Relaxed surfaces of HfZnPd2 (I4/mmm)

Miller indices refer to the conventional cell with roughly a = 4.0 Å, c = 7.7 Å. A slab's termination, or an adsorbate's site, needn't be the most stable one. Unless it was free, the lattice is the bulk crystal's, which may come from another functional.

A (112) slab with C added as an adsorbate (1 C, 8 Hf, 16 Pd and 8 Zn atoms), relaxed in r2SCAN with the first 16 atoms held:
33
Lattice="4.8002 5.7187 0 -4.8002 5.7187 0 0 0 21.8901" pbc="T T F"
Zn -2.876 5.719 6.183
Zn 1.924 5.719 6.183
Pd -0.451 1.392 6.312
Hf 1.923 2.859 6.33
Pd -0.451 4.327 6.312
Pd -0.451 7.111 6.312
Hf 1.923 8.578 6.33
Pd -0.451 10.046 6.312
Hf 0 0 8.547
Zn 0 2.859 8.547
Pd -2.4 4.289 8.547
Pd 2.4 4.289 8.547
Hf 0 5.719 8.547
Pd -2.4 7.148 8.547
Pd 2.4 7.148 8.547
Zn 0 8.578 8.547
Pd 0.617 7.186 10.698
Pd 0.617 9.97 10.698
Zn -1.706 5.686 10.884
Zn 3.094 5.752 10.884
Hf -1.771 8.578 10.905
Pd 0.732 1.362 10.961
Pd 0.732 4.357 10.96
Hf -1.752 2.859 11.188
Pd 3.199 4.417 13.111
Hf -3.556 5.021 13.074
Hf 1.244 6.418 13.074
Pd -1.601 7.022 13.111
Zn 1.17 2.86 13.191
C 1.886 8.578 13.167
Pd -0.896 1.351 13.261
Pd -0.897 4.369 13.261
Zn -0.036 8.578 14.247

A (112) slab (8 Hf, 16 Pd and 8 Zn atoms), relaxed in r2SCAN with the first 16 atoms held:
32
Lattice="4.8002 5.7187 0 -4.8002 5.7187 0 0 0 21.8901" pbc="T T F"
Zn -2.876 5.719 6.183
Zn 1.924 5.719 6.183
Pd -0.451 1.392 6.312
Hf 1.923 2.859 6.33
Pd -0.451 4.327 6.312
Pd -0.451 7.111 6.312
Hf 1.923 8.578 6.33
Pd -0.451 10.046 6.312
Hf 0 0 8.547
Zn 0 2.859 8.547
Pd -2.4 4.289 8.547
Pd 2.4 4.289 8.547
Hf 0 5.719 8.547
Pd -2.4 7.148 8.547
Pd 2.4 7.148 8.547
Zn 0 8.578 8.547
Pd 0.696 1.437 10.829
Pd 0.696 4.282 10.829
Pd 0.696 7.156 10.829
Pd 0.696 10 10.829
Zn -1.775 5.719 10.92
Zn 3.025 5.718 10.92
Hf -1.663 2.859 10.956
Hf -1.663 8.578 10.957
Hf -4.602 5.718 13.034
Hf 0.199 5.719 13.034
Pd -2.168 4.244 13.181
Pd 2.632 4.244 13.182
Pd -2.168 7.194 13.182
Pd 2.632 7.194 13.181
Zn 0.255 2.859 13.257
Zn 0.255 8.578 13.257
